Relaxed structures from a DFT study of Mo(C2H4)I3 adsorbed on Mo(110)

They can include metastable forms and reference structures, such as a clean host or a free molecule. Learned potentials proposed many of the starting structures, and made any amorphous part.

A slab (C2H4I3Mo65), relaxed in rev-vdW-DF2 with the first 32 atoms held:
74
Lattice="10.9074 0 0 -3.6358 10.2836 0 0 0 22.5" pbc="T T F"
Mo 0 0 6
Mo 2.727 0 6
Mo 5.454 0 6
Mo 8.181 0 6
Mo -0.909 2.571 6
Mo 1.818 2.571 6
Mo 4.545 2.571 6
Mo 7.272 2.571 6
Mo -1.818 5.142 6
Mo 0.909 5.142 6
Mo 3.636 5.142 6
Mo 6.363 5.142 6
Mo -2.727 7.713 6
Mo 0 7.713 6
Mo 2.727 7.713 6
Mo 5.454 7.713 6
Mo 0.909 1.285 8.226
Mo 3.636 1.285 8.226
Mo 6.363 1.285 8.226
Mo 9.089 1.285 8.226
Mo 0 3.856 8.226
Mo 2.727 3.856 8.226
Mo 5.454 3.856 8.226
Mo 8.181 3.856 8.226
Mo -0.909 6.427 8.226
Mo 1.818 6.427 8.226
Mo 4.545 6.427 8.226
Mo 7.272 6.427 8.226
Mo -1.818 8.998 8.226
Mo 0.909 8.998 8.226
Mo 3.636 8.998 8.226
Mo 6.363 8.998 8.226
Mo 7.283 2.602 10.434
Mo -0.025 7.692 10.434
Mo 2.726 0.008 10.452
Mo 8.186 0.007 10.454
Mo 1.823 2.567 10.465
Mo 4.537 2.569 10.452
Mo 9.997 2.568 10.466
Mo 0.912 5.144 10.466
Mo 3.639 5.148 10.451
Mo 6.355 5.147 10.471
Mo 9.075 5.152 10.504
Mo 2.722 7.706 10.454
Mo 5.457 7.71 10.48
Mo 8.173 7.718 10.471
Mo 1.822 10.281 10.451
Mo 7.267 10.279 10.451
Mo 0.938 1.319 12.647
Mo 6.379 1.285 12.62
Mo 9.128 1.291 12.606
Mo 2.705 3.817 12.647
Mo 8.24 3.794 12.641
Mo -0.047 3.889 12.627
Mo 5.407 3.887 12.584
Mo -0.83 6.392 12.641
Mo 1.826 6.39 12.606
Mo 4.495 6.459 12.633
Mo -1.862 9.032 12.584
Mo 0.915 8.983 12.62
Mo 6.317 9.035 12.633
Mo 3.635 1.287 12.706
Mo 7.237 6.452 12.694
Mo 3.638 8.997 12.693
C 2.541 2.06 14.471
Mo 1.835 10.271 14.488
H 1.531 1.671 14.786
H 2.571 3.142 14.787
I 6.745 4.511 14.945
I -2.005 7.563 14.945
C 3.677 1.256 15.05
I 4.011 8.733 15.464
H 3.309 0.392 15.642
H 4.369 1.889 15.643

A slab (C2H4I3Mo65), relaxed in rev-vdW-DF2 with the first 32 atoms held:
74
Lattice="10.9074 0 0 -3.6358 10.2836 0 0 0 22.5" pbc="T T F"
Mo 0 0 6
Mo 2.727 0 6
Mo 5.454 0 6
Mo 8.181 0 6
Mo -0.909 2.571 6
Mo 1.818 2.571 6
Mo 4.545 2.571 6
Mo 7.272 2.571 6
Mo -1.818 5.142 6
Mo 0.909 5.142 6
Mo 3.636 5.142 6
Mo 6.363 5.142 6
Mo -2.727 7.713 6
Mo 0 7.713 6
Mo 2.727 7.713 6
Mo 5.454 7.713 6
Mo 0.909 1.285 8.226
Mo 3.636 1.285 8.226
Mo 6.363 1.285 8.226
Mo 9.089 1.285 8.226
Mo 0 3.856 8.226
Mo 2.727 3.856 8.226
Mo 5.454 3.856 8.226
Mo 8.181 3.856 8.226
Mo -0.909 6.427 8.226
Mo 1.818 6.427 8.226
Mo 4.545 6.427 8.226
Mo 7.272 6.427 8.226
Mo -1.818 8.998 8.226
Mo 0.909 8.998 8.226
Mo 3.636 8.998 8.226
Mo 6.363 8.998 8.226
Mo 1.825 2.593 10.44
Mo -2.709 7.704 10.441
Mo 0.005 0.023 10.456
Mo 2.718 0.017 10.457
Mo -0.907 2.59 10.46
Mo 4.552 2.568 10.464
Mo 7.283 2.565 10.475
Mo 0.907 5.134 10.461
Mo 3.624 5.132 10.457
Mo 6.368 5.141 10.471
Mo -1.817 5.158 10.451
Mo -0.005 7.709 10.467
Mo 2.72 7.697 10.462
Mo 5.435 7.716 10.484
Mo 1.837 10.265 10.473
Mo 4.556 10.275 10.476
Mo 0.915 1.339 12.618
Mo 3.664 1.308 12.598
Mo 6.332 1.31 12.641
Mo 8.155 3.847 12.641
Mo 0.023 3.868 12.584
Mo 2.726 3.887 12.611
Mo 5.423 3.864 12.591
Mo -0.931 6.435 12.592
Mo 1.873 6.429 12.637
Mo 4.571 6.403 12.645
Mo -1.772 8.982 12.65
Mo 0.813 9.042 12.595
Mo 6.425 8.978 12.581
Mo 9.126 1.254 12.663
Mo 7.333 6.374 12.66
Mo 3.583 8.96 12.823
C 1.999 8.177 14.332
H 0.964 8.616 14.578
Mo 5.09 9.784 14.612
H 1.922 7.105 14.694
I 7.8 2.199 15.091
I 5.947 6.971 15.084
C 3.017 8.963 15.149
I -2.892 10.209 15.058
H 2.515 9.827 15.606
H 3.463 8.319 15.929
